Relaxed structures from a DFT study of these cases:
- triethylaluminium adsorbed on a full inhibitor layer of (dimethylamino)trimethylsilane (bound by SiMe3(NMe2) → SiC5H14N* + ½ H2; 2.0 per nm²) on bare Mo(110)
- the reaction AlEt3 → AlEt2* + Et* (AlEt3 = triethylaluminium) at a full inhibitor layer of (dimethylamino)trimethylsilane (bound by SiMe3(NMe2) → SiC5H14N* + ½ H2; 2.0 per nm²) on bare Mo(110)
- triethylaluminium adsorbed on a full inhibitor layer of (dimethylamino)trimethylsilane (bound by SiMe3(NMe2) → SiC5H14N* + ½ H2; 2.0 per nm²), less one molecule per cell, on bare Mo(110)
- the reaction AlEt3 → AlEt2* + Et* (AlEt3 = triethylaluminium) at a full inhibitor layer of (dimethylamino)trimethylsilane (bound by SiMe3(NMe2) → SiC5H14N* + ½ H2; 2.0 per nm²), less one molecule per cell, on bare Mo(110)

They can include metastable forms and reference structures, such as a clean host or a free molecule. Learned potentials proposed many of the starting structures, and made any amorphous part.

A slab (C15H42Mo88N3Si3), relaxed in r2SCAN+rVV10 with the first 44 atoms held:
151
Lattice="12.9631 0 0 -6.1003 11.8623 0 0 0 25" pbc="T T F"
Mo 6.482 0 6
Mo 9.15 0.539 6
Mo 11.819 1.078 6
Mo 1.525 1.618 6
Mo 4.194 2.157 6
Mo 6.863 2.696 6
Mo 9.532 3.235 6
Mo -0.762 3.774 6
Mo 1.906 4.314 6
Mo 4.575 4.853 6
Mo 7.244 5.392 6
Mo -3.05 5.931 6
Mo -0.381 6.47 6
Mo 2.288 7.01 6
Mo 4.957 7.549 6
Mo 7.625 8.088 6
Mo -2.669 8.627 6
Mo 0 9.166 6
Mo 2.669 9.706 6
Mo 5.338 10.245 6
Mo -4.957 10.784 6
Mo -2.288 11.323 6
Mo 0 0 8.223
Mo 2.669 0.539 8.223
Mo 5.338 1.078 8.223
Mo 8.007 1.618 8.223
Mo 10.676 2.157 8.223
Mo 0.381 2.696 8.223
Mo 3.05 3.235 8.223
Mo 5.719 3.774 8.223
Mo 8.388 4.314 8.223
Mo -1.906 4.853 8.223
Mo 0.763 5.392 8.223
Mo 3.431 5.931 8.223
Mo 6.1 6.47 8.223
Mo 8.769 7.01 8.223
Mo -1.525 7.549 8.223
Mo 1.144 8.088 8.223
Mo 3.813 8.627 8.223
Mo 6.482 9.166 8.223
Mo -3.813 9.706 8.223
Mo -1.144 10.245 8.223
Mo 1.525 10.784 8.223
Mo 4.194 11.323 8.223
Mo 9.143 0.554 10.439
Mo 1.515 1.633 10.446
Mo 1.921 4.304 10.43
Mo 4.578 4.863 10.444
Mo 2.287 7.002 10.45
Mo -2.689 8.644 10.443
Mo 2.672 9.709 10.45
Mo 11.81 1.078 10.472
Mo 4.193 2.138 10.462
Mo 6.855 2.702 10.453
Mo 9.554 3.249 10.486
Mo -0.781 3.792 10.466
Mo 7.249 5.386 10.462
Mo -3.048 5.94 10.492
Mo -0.405 6.457 10.459
Mo 4.967 7.544 10.456
Mo 7.651 8.103 10.472
Mo 0.004 9.153 10.457
Mo 5.343 10.242 10.466
Mo -4.955 10.804 10.485
Mo -2.282 11.283 10.451
Mo 0.373 11.859 10.457
Mo 5.355 1.096 12.604
Mo 7.993 1.599 12.568
Mo 10.709 2.132 12.591
Mo 0.418 2.687 12.58
Mo 3.092 3.3 12.593
Mo 5.711 3.756 12.589
Mo 8.369 4.307 12.586
Mo 0.743 5.428 12.58
Mo 3.423 5.951 12.628
Mo 6.093 6.462 12.577
Mo 8.752 7.011 12.581
Mo -1.512 7.488 12.585
Mo 1.189 8.163 12.575
Mo 3.787 8.61 12.631
Mo 6.446 9.182 12.63
Mo -1.139 10.252 12.57
Mo 1.507 10.799 12.581
Mo 4.202 11.276 12.62
Mo 6.853 11.842 12.646
Mo 2.674 0.545 12.684
Mo -3.807 9.687 12.77
Mo -1.878 4.847 12.851
C 2.002 2.165 14.074
C -0.635 6.136 14.393
C 4.633 9.614 14.423
H 0.503 6.052 14.518
H 2.848 2.73 14.58
H -0.811 7.239 14.572
H 4.431 10.72 14.635
H 5.735 9.521 14.655
H 10.007 2.047 14.777
H 12.442 0.079 14.866
H 1.24 2.122 14.859
H 8.382 3.771 14.886
H 3.72 5.705 14.854
Si -4.01 11.552 14.966
N -3.66 9.734 15.075
H -1.574 10.146 15.127
H 11.719 2.385 15.228
N 10.457 4.081 15.172
H 8.837 5.439 15.347
C 10.683 2.656 15.423
H 6.079 6.55 15.399
H -2.029 8.452 15.4
H 1.46 8.481 15.353
C 9.062 4.387 15.513
H 7.365 9.019 15.472
H 8.624 7.808 15.577
C -2.311 9.486 15.601
C -5.798 11.789 15.597
C 3.401 6.126 15.847
H 2.362 6.437 15.768
C 8.388 8.856 15.799
H 0.79 3.806 15.89
Si -1.271 5.193 15.851
H 1.741 10.125 15.89
Si 3.861 8.869 16.001
C 2.007 9.081 16.087
H 4.169 0.387 16.239
H 0.283 0.822 16.226
H 6.845 10.954 16.219
N 4.248 7.197 16.281
C 3.094 0.38 16.428
C 5.629 6.78 16.388
H 10.422 2.367 16.452
H 3.466 5.267 16.529
H 2.787 1.41 16.619
H 8.827 4.119 16.553
C 0.122 4.234 16.64
H -2.272 9.662 16.685
H -2.922 6.809 16.868
H 6.234 7.555 16.861
H -4.504 9.014 16.887
H 5.705 5.871 16.997
H 1.648 8.818 17.088
H 0.713 4.93 17.242
C -2.058 6.232 17.191
H -0.224 3.438 17.303
H 4.434 10.898 17.318
H -3.196 11.666 17.34
C 4.577 9.823 17.453
H -1.316 6.935 17.579
H 5.648 9.654 17.59
H -2.372 5.594 18.023
H 4.077 9.526 18.378

A slab (AlC16H43Mo88N2Si2), relaxed in r2SCAN+rVV10 with the first 44 atoms held:
152
Lattice="12.9631 0 0 -6.1003 11.8623 0 0 0 25" pbc="T T F"
Mo 6.482 0 6
Mo 9.15 0.539 6
Mo 11.819 1.078 6
Mo 1.525 1.618 6
Mo 4.194 2.157 6
Mo 6.863 2.696 6
Mo 9.532 3.235 6
Mo -0.762 3.774 6
Mo 1.906 4.314 6
Mo 4.575 4.853 6
Mo 7.244 5.392 6
Mo -3.05 5.931 6
Mo -0.381 6.47 6
Mo 2.288 7.01 6
Mo 4.957 7.549 6
Mo 7.625 8.088 6
Mo -2.669 8.627 6
Mo 0 9.166 6
Mo 2.669 9.706 6
Mo 5.338 10.245 6
Mo -4.957 10.784 6
Mo -2.288 11.323 6
Mo 0 0 8.223
Mo 2.669 0.539 8.223
Mo 5.338 1.078 8.223
Mo 8.007 1.618 8.223
Mo 10.676 2.157 8.223
Mo 0.381 2.696 8.223
Mo 3.05 3.235 8.223
Mo 5.719 3.774 8.223
Mo 8.388 4.314 8.223
Mo -1.906 4.853 8.223
Mo 0.763 5.392 8.223
Mo 3.431 5.931 8.223
Mo 6.1 6.47 8.223
Mo 8.769 7.01 8.223
Mo -1.525 7.549 8.223
Mo 1.144 8.088 8.223
Mo 3.813 8.627 8.223
Mo 6.482 9.166 8.223
Mo -3.813 9.706 8.223
Mo -1.144 10.245 8.223
Mo 1.525 10.784 8.223
Mo 4.194 11.323 8.223
Mo 11.815 1.085 10.445
Mo -0.757 3.755 10.43
Mo 4.574 4.853 10.449
Mo 4.964 7.55 10.441
Mo 7.611 8.103 10.432
Mo 6.479 0.006 10.455
Mo 9.142 0.53 10.464
Mo 1.53 1.62 10.467
Mo 4.197 2.134 10.458
Mo 6.876 2.712 10.466
Mo 9.536 3.234 10.46
Mo 1.9 4.313 10.458
Mo 7.245 5.403 10.471
Mo 9.896 5.917 10.465
Mo -0.38 6.473 10.472
Mo 2.296 7.029 10.472
Mo -2.67 8.616 10.47
Mo 0.006 9.174 10.483
Mo 2.654 9.695 10.485
Mo 5.327 10.239 10.464
Mo -4.94 10.802 10.461
Mo -2.282 11.315 10.454
Mo 6.547 9.165 12.549
Mo 0.004 0.027 12.583
Mo 5.312 1.092 12.582
Mo 8.016 1.647 12.556
Mo 10.679 2.172 12.594
Mo 0.381 2.663 12.635
Mo 3.035 3.303 12.578
Mo 5.697 3.79 12.581
Mo -1.946 4.837 12.574
Mo 0.79 5.363 12.567
Mo 3.488 5.975 12.571
Mo 6.129 6.471 12.579
Mo 8.803 6.96 12.616
Mo -1.552 7.581 12.621
Mo -3.803 9.719 12.589
Mo -1.157 10.232 12.578
Mo 4.225 11.351 12.555
Mo 2.636 0.534 12.722
Mo 1.127 8.037 12.709
Mo 3.86 8.608 12.701
Mo 1.488 10.817 12.698
Mo 8.318 4.256 12.784
C -2.667 6.398 14.343
C 1.501 3.43 14.444
H 2.606 3.728 14.53
H -2.028 5.455 14.52
H 0.373 7.288 14.545
H 4.928 8.469 14.555
H 7.473 0.007 14.656
H -2.028 7.177 14.828
Al 2.294 9.271 14.829
H 1.033 4.318 14.911
H 4.814 0.535 15.004
N 2.715 0.79 15.12
H 4.283 2.226 15.196
N 8.376 4.321 15.19
H 12.459 0.567 15.277
H 6.785 7.134 15.32
C 0.962 7.832 15.349
C 4.187 8.798 15.343
H 8.889 2.276 15.356
H 10.27 3.374 15.38
H 6.314 4.817 15.37
H -2.879 10.627 15.429
C 1.731 11.117 15.411
C 4.084 1.198 15.503
H 6.692 3.093 15.494
H 4.873 10.854 15.54
H -4.617 10.957 15.468
Si 9.009 5.966 15.635
Si 1.502 2.032 15.683
C 9.243 3.243 15.727
H 2.38 6.219 15.715
C 7.03 4.097 15.769
C -3.64 11.341 15.763
H 2.652 11.582 15.78
H 4.12 7.883 15.945
H 0.161 8.366 15.874
C 7.622 7.156 16.021
H 8.025 8.173 15.986
C -0.118 1.201 16.079
C 4.869 9.926 16.12
H -0.266 10.638 16.146
C 1.564 6.736 16.231
H -0.872 1.976 16.252
H 5.914 9.697 16.359
H 0.826 5.976 16.519
C 0.671 11.063 16.517
H 4.243 1.099 16.585
H 9.222 3.231 16.825
H 6.542 0.192 16.926
H 7.054 4.171 16.867
H -3.588 11.422 16.86
H -0.035 0.603 16.991
H 7.245 6.972 17.033
H 4.35 10.135 17.061
H 3.017 3.331 17.213
H -2.113 5.204 17.173
H 1.975 7.151 17.156
C 2.121 2.717 17.323
C 9.944 5.808 17.261
H 0.996 10.435 17.353
H -2.715 6.81 17.578
H 1.339 3.358 17.743
H 2.328 1.936 18.06
H 9.329 5.388 18.062

A slab (AlC16H43Mo88N2Si2), relaxed in r2SCAN+rVV10 with the first 44 atoms held:
152
Lattice="12.9631 0 0 -6.1003 11.8623 0 0 0 25" pbc="T T F"
Mo 6.482 0 6
Mo 9.15 0.539 6
Mo 11.819 1.078 6
Mo 1.525 1.618 6
Mo 4.194 2.157 6
Mo 6.863 2.696 6
Mo 9.532 3.235 6
Mo -0.762 3.774 6
Mo 1.906 4.314 6
Mo 4.575 4.853 6
Mo 7.244 5.392 6
Mo -3.05 5.931 6
Mo -0.381 6.47 6
Mo 2.288 7.01 6
Mo 4.957 7.549 6
Mo 7.625 8.088 6
Mo -2.669 8.627 6
Mo 0 9.166 6
Mo 2.669 9.706 6
Mo 5.338 10.245 6
Mo -4.957 10.784 6
Mo -2.288 11.323 6
Mo 0 0 8.223
Mo 2.669 0.539 8.223
Mo 5.338 1.078 8.223
Mo 8.007 1.618 8.223
Mo 10.676 2.157 8.223
Mo 0.381 2.696 8.223
Mo 3.05 3.235 8.223
Mo 5.719 3.774 8.223
Mo 8.388 4.314 8.223
Mo -1.906 4.853 8.223
Mo 0.763 5.392 8.223
Mo 3.431 5.931 8.223
Mo 6.1 6.47 8.223
Mo 8.769 7.01 8.223
Mo -1.525 7.549 8.223
Mo 1.144 8.088 8.223
Mo 3.813 8.627 8.223
Mo 6.482 9.166 8.223
Mo -3.813 9.706 8.223
Mo -1.144 10.245 8.223
Mo 1.525 10.784 8.223
Mo 4.194 11.323 8.223
Mo 9.153 0.549 10.445
Mo -0.757 3.758 10.425
Mo 4.58 4.838 10.433
Mo 7.6 8.099 10.442
Mo 6.484 0.009 10.456
Mo 11.814 1.085 10.465
Mo 1.532 1.624 10.467
Mo 4.191 2.14 10.466
Mo 6.881 2.71 10.467
Mo 9.54 3.235 10.464
Mo 1.9 4.305 10.47
Mo 7.245 5.398 10.469
Mo 9.891 5.921 10.467
Mo -0.379 6.469 10.475
Mo 2.295 7.02 10.451
Mo 4.963 7.542 10.455
Mo -2.686 8.613 10.466
Mo -0.005 9.165 10.453
Mo 2.668 9.708 10.474
Mo 5.323 10.238 10.466
Mo -4.949 10.798 10.464
Mo -2.279 11.316 10.455
Mo -1.15 10.23 12.545
Mo 0.024 0.035 12.574
Mo 5.33 1.1 12.596
Mo 8.023 1.613 12.57
Mo 10.691 2.163 12.588
Mo 3.023 3.298 12.619
Mo 5.685 3.785 12.577
Mo -1.921 4.829 12.575
Mo 0.79 5.423 12.59
Mo 3.468 5.96 12.595
Mo 6.097 6.478 12.579
Mo 8.806 6.944 12.63
Mo -1.57 7.576 12.606
Mo 6.528 9.161 12.588
Mo -3.812 9.704 12.579
Mo 1.498 10.816 12.56
Mo 4.236 11.3 12.647
Mo 2.667 0.508 12.71
Mo 0.415 2.673 12.671
Mo 1.119 8.119 12.711
Mo 3.79 8.674 12.705
Mo 8.324 4.253 12.762
C -2.617 6.351 14.34
H -1.916 5.44 14.495
C 1.568 3.165 14.565
H -0.12 8.491 14.563
C 4.25 9.879 14.61
H 2.647 3.513 14.657
H 4.271 11.018 14.671
Al 2.339 6.988 14.764
H -2.002 7.143 14.831
H 6.418 9.458 14.857
H 4.899 0.308 15.018
H 1.056 4.026 15.029
N 2.793 0.532 15.113
H 12.559 0.197 15.18
N 8.385 4.261 15.169
C 0.707 8.174 15.242
H 3.345 9.678 15.19
H 4.34 1.985 15.252
H 8.725 2.174 15.291
H 10.195 3.155 15.334
H -2.75 10.368 15.307
H -4.499 10.655 15.34
H 6.603 3.164 15.421
H 6.367 4.917 15.366
H 7.044 7.152 15.39
C 5.451 9.38 15.404
C 4.152 0.945 15.527
H 1.255 10.253 15.55
Si 1.552 1.715 15.723
C 9.16 3.103 15.679
C 7.02 4.126 15.737
Si 9.137 5.841 15.67
H 5.317 8.333 15.67
C -3.535 11.043 15.67
H 0.233 7.363 15.815
C -0.071 0.836 16.005
H 12.109 1.588 16.142
C 7.827 7.069 16.143
C 1.015 9.366 16.149
H 8.286 8.06 16.226
H 3.606 5.432 16.321
H 5.621 9.951 16.327
C 3.01 6.33 16.526
H 4.297 0.823 16.608
H 9.139 3.067 16.776
H 7.044 4.155 16.837
H 1.866 9.183 16.813
H 0.158 9.627 16.783
H -3.502 11.055 16.77
H -0.021 0.229 16.914
H 3.722 7.062 16.931
H -1.952 4.885 17.052
H 7.376 6.817 17.108
H 1.182 5.325 17.186
C -2.81 5.54 17.223
C 2.1 2.27 17.435
H 2.975 2.923 17.407
C 1.931 6.025 17.571
H -2.421 6.503 17.567
H 1.288 2.842 17.894
H 1.394 6.929 17.869
H 9.561 5.12 18.04
H 2.317 1.43 18.101
H 2.343 5.579 18.483

A slab (AlC16H43Mo88N2Si2), relaxed in r2SCAN+rVV10 with the first 44 atoms held:
152
Lattice="12.9631 0 0 -6.1003 11.8623 0 0 0 25" pbc="T T F"
Mo 6.482 0 6
Mo 9.15 0.539 6
Mo 11.819 1.078 6
Mo 1.525 1.618 6
Mo 4.194 2.157 6
Mo 6.863 2.696 6
Mo 9.532 3.235 6
Mo -0.762 3.774 6
Mo 1.906 4.314 6
Mo 4.575 4.853 6
Mo 7.244 5.392 6
Mo -3.05 5.931 6
Mo -0.381 6.47 6
Mo 2.288 7.01 6
Mo 4.957 7.549 6
Mo 7.625 8.088 6
Mo -2.669 8.627 6
Mo 0 9.166 6
Mo 2.669 9.706 6
Mo 5.338 10.245 6
Mo -4.957 10.784 6
Mo -2.288 11.323 6
Mo 0 0 8.223
Mo 2.669 0.539 8.223
Mo 5.338 1.078 8.223
Mo 8.007 1.618 8.223
Mo 10.676 2.157 8.223
Mo 0.381 2.696 8.223
Mo 3.05 3.235 8.223
Mo 5.719 3.774 8.223
Mo 8.388 4.314 8.223
Mo -1.906 4.853 8.223
Mo 0.763 5.392 8.223
Mo 3.431 5.931 8.223
Mo 6.1 6.47 8.223
Mo 8.769 7.01 8.223
Mo -1.525 7.549 8.223
Mo 1.144 8.088 8.223
Mo 3.813 8.627 8.223
Mo 6.482 9.166 8.223
Mo -3.813 9.706 8.223
Mo -1.144 10.245 8.223
Mo 1.525 10.784 8.223
Mo 4.194 11.323 8.223
Mo 11.814 1.085 10.446
Mo -0.758 3.755 10.429
Mo 4.574 4.853 10.449
Mo 4.963 7.55 10.441
Mo 7.611 8.102 10.431
Mo 6.479 0.005 10.454
Mo 9.142 0.529 10.464
Mo 1.53 1.62 10.468
Mo 4.197 2.135 10.458
Mo 6.876 2.712 10.466
Mo 9.536 3.234 10.46
Mo 1.9 4.312 10.458
Mo 7.245 5.404 10.471
Mo 9.896 5.917 10.464
Mo -0.38 6.473 10.471
Mo 2.295 7.029 10.471
Mo -2.67 8.616 10.47
Mo 0.006 9.175 10.483
Mo 2.654 9.694 10.485
Mo 5.326 10.239 10.463
Mo -4.941 10.802 10.462
Mo -2.282 11.315 10.454
Mo 6.547 9.163 12.548
Mo 0.002 0.027 12.583
Mo 5.312 1.093 12.582
Mo 8.017 1.646 12.556
Mo 10.679 2.171 12.594
Mo 0.383 2.662 12.637
Mo 3.033 3.303 12.579
Mo 5.696 3.788 12.582
Mo -1.947 4.838 12.572
Mo 0.787 5.365 12.564
Mo 3.487 5.972 12.571
Mo 6.13 6.469 12.58
Mo 8.802 6.958 12.615
Mo -1.552 7.581 12.621
Mo -3.803 9.717 12.588
Mo -1.156 10.229 12.578
Mo 4.225 11.351 12.556
Mo 2.639 0.534 12.721
Mo 1.127 8.037 12.709
Mo 3.86 8.607 12.701
Mo 1.487 10.816 12.697
Mo 8.321 4.255 12.784
C -2.671 6.402 14.343
C 1.505 3.419 14.45
H 2.608 3.724 14.536
H -2.034 5.459 14.521
H 0.372 7.284 14.541
H 4.93 8.48 14.555
H 7.464 0.004 14.663
H -2.035 7.182 14.831
Al 2.292 9.27 14.827
H 1.031 4.305 14.914
H 4.819 0.532 14.999
N 2.72 0.782 15.119
H 4.285 2.221 15.198
N 8.387 4.312 15.188
H 12.465 0.551 15.278
H 6.749 7.082 15.314
C 0.962 7.827 15.345
C 4.184 8.798 15.344
H 8.937 2.276 15.35
H 10.298 3.398 15.378
H 6.317 4.77 15.368
H -2.872 10.618 15.426
C 1.727 11.114 15.415
C 4.088 1.192 15.502
H 6.728 3.055 15.505
H -4.61 10.948 15.465
Si 8.998 5.966 15.63
H 4.865 10.855 15.553
Si 1.505 2.021 15.685
C 9.273 3.249 15.724
H 2.383 6.216 15.706
C 7.047 4.067 15.772
C -3.634 11.332 15.761
H 2.648 11.582 15.782
H 4.121 7.88 15.94
H 7.971 8.162 15.944
H 0.161 8.36 15.872
C 7.592 7.138 16.006
C -0.119 1.194 16.075
C 4.857 9.925 16.13
H -0.269 10.63 16.149
H -0.874 1.972 16.229
C 1.567 6.732 16.224
H 5.901 9.698 16.379
H 0.831 5.97 16.513
C 0.669 11.052 16.522
H 4.248 1.09 16.583
H 9.253 3.234 16.822
H 6.542 0.178 16.938
H 7.071 4.15 16.869
H -3.582 11.412 16.858
H -0.046 0.607 16.996
H 7.228 6.966 17.025
H 1.981 7.147 17.148
H 4.329 10.13 17.067
H 3.022 3.305 17.226
H -2.124 5.232 17.183
C 2.12 2.698 17.33
C 9.925 5.825 17.262
H 0.995 10.418 17.352
H -2.75 6.833 17.576
H 1.342 3.344 17.747
H 2.317 1.914 18.067
H 9.311 5.403 18.062

A slab (AlC16H43Mo88N2Si2), relaxed in r2SCAN+rVV10 with the first 44 atoms held:
152
Lattice="12.9631 0 0 -6.1003 11.8623 0 0 0 25" pbc="T T F"
Mo 6.482 0 6
Mo 9.15 0.539 6
Mo 11.819 1.078 6
Mo 1.525 1.618 6
Mo 4.194 2.157 6
Mo 6.863 2.696 6
Mo 9.532 3.235 6
Mo -0.762 3.774 6
Mo 1.906 4.314 6
Mo 4.575 4.853 6
Mo 7.244 5.392 6
Mo -3.05 5.931 6
Mo -0.381 6.47 6
Mo 2.288 7.01 6
Mo 4.957 7.549 6
Mo 7.625 8.088 6
Mo -2.669 8.627 6
Mo 0 9.166 6
Mo 2.669 9.706 6
Mo 5.338 10.245 6
Mo -4.957 10.784 6
Mo -2.288 11.323 6
Mo 0 0 8.223
Mo 2.669 0.539 8.223
Mo 5.338 1.078 8.223
Mo 8.007 1.618 8.223
Mo 10.676 2.157 8.223
Mo 0.381 2.696 8.223
Mo 3.05 3.235 8.223
Mo 5.719 3.774 8.223
Mo 8.388 4.314 8.223
Mo -1.906 4.853 8.223
Mo 0.763 5.392 8.223
Mo 3.431 5.931 8.223
Mo 6.1 6.47 8.223
Mo 8.769 7.01 8.223
Mo -1.525 7.549 8.223
Mo 1.144 8.088 8.223
Mo 3.813 8.627 8.223
Mo 6.482 9.166 8.223
Mo -3.813 9.706 8.223
Mo -1.144 10.245 8.223
Mo 1.525 10.784 8.223
Mo 4.194 11.323 8.223
Mo 11.827 1.09 10.446
Mo -0.759 3.754 10.414
Mo 7.601 8.103 10.44
Mo -0.005 9.186 10.442
Mo 6.481 0.006 10.454
Mo 9.138 0.535 10.466
Mo 1.528 1.621 10.466
Mo 4.199 2.133 10.461
Mo 6.873 2.716 10.474
Mo 9.544 3.24 10.46
Mo 1.908 4.309 10.469
Mo 4.573 4.844 10.467
Mo 7.244 5.406 10.472
Mo 9.89 5.922 10.466
Mo -0.402 6.46 10.454
Mo 2.295 7.006 10.459
Mo 4.941 7.535 10.466
Mo -2.687 8.617 10.465
Mo 2.673 9.708 10.471
Mo 5.327 10.232 10.462
Mo -4.946 10.801 10.464
Mo -2.29 11.319 10.456
Mo -1.122 10.203 12.539
Mo 12.955 0.001 12.585
Mo 5.357 1.07 12.594
Mo 8.027 1.647 12.562
Mo 10.692 2.181 12.592
Mo 3.026 3.252 12.591
Mo 5.703 3.776 12.572
Mo -1.923 4.834 12.576
Mo 0.757 5.413 12.583
Mo 6.118 6.501 12.575
Mo 8.817 6.962 12.63
Mo -1.517 7.574 12.64
Mo 1.087 8.075 12.572
Mo 6.506 9.155 12.562
Mo -3.809 9.687 12.592
Mo 4.228 11.384 12.584
Mo 2.681 0.492 12.689
Mo 0.408 2.666 12.658
Mo 3.451 5.956 12.739
Mo 3.737 8.631 12.699
Mo 1.55 10.78 12.728
Mo 8.327 4.276 12.775
C -2.584 6.348 14.332
C 3.235 10.378 14.379
H -1.929 5.406 14.501
C 1.565 3.073 14.554
H 2.659 3.365 14.629
H 3.653 9.366 14.669
H 0.98 10.587 14.676
H 4.035 11.096 14.708
H 4.32 5.27 14.766
Al 1.96 6.893 14.767
H -1.913 7.129 14.785
H 4.921 0.288 14.998
H 1.09 3.947 15.031
N 2.814 0.471 15.098
H 12.62 0.011 15.152
N 8.364 4.365 15.183
C 1.989 10.638 15.217
H 4.333 1.951 15.266
H 8.645 2.277 15.332
H -2.687 10.314 15.266
H -4.445 10.566 15.286
H 10.138 3.215 15.406
H 6.522 3.355 15.385
H 6.394 5.123 15.358
C 3.601 5.832 15.393
H 7.157 7.454 15.357
C 4.164 0.902 15.52
C -3.489 10.969 15.631
Si 1.546 1.621 15.708
C 9.095 3.195 15.728
C 6.989 4.288 15.723
Si 9.147 5.938 15.67
H 2.02 11.62 15.688
H 4.948 7.495 15.786
C -0.053 0.69 15.965
H 3.086 5.042 15.955
H 1.842 9.861 15.97
H 12.093 1.41 16.071
C 7.917 7.263 16.115
H 0.049 7.788 16.22
H 8.487 8.192 16.228
C 4.373 6.752 16.344
C 1.004 7.317 16.479
H 4.311 0.762 16.6
H -3.468 10.962 16.732
H 9.046 3.174 16.824
H 6.992 4.299 16.824
H 0.248 5.283 16.751
H 0.004 0.098 16.884
H 5.075 6.199 16.979
H 3.704 7.298 17.016
H 7.437 7.044 17.073
H 1.548 8.054 17.082
H -2.069 4.899 17.159
C -2.874 5.626 17.264
C 0.77 6.058 17.324
C 2.06 2.19 17.427
H 2.95 2.823 17.41
H -2.42 6.568 17.585
H 1.713 5.621 17.663
H 1.248 2.787 17.852
H 2.244 1.358 18.113
H 9.428 5.293 18.07
H 0.166 6.253 18.217
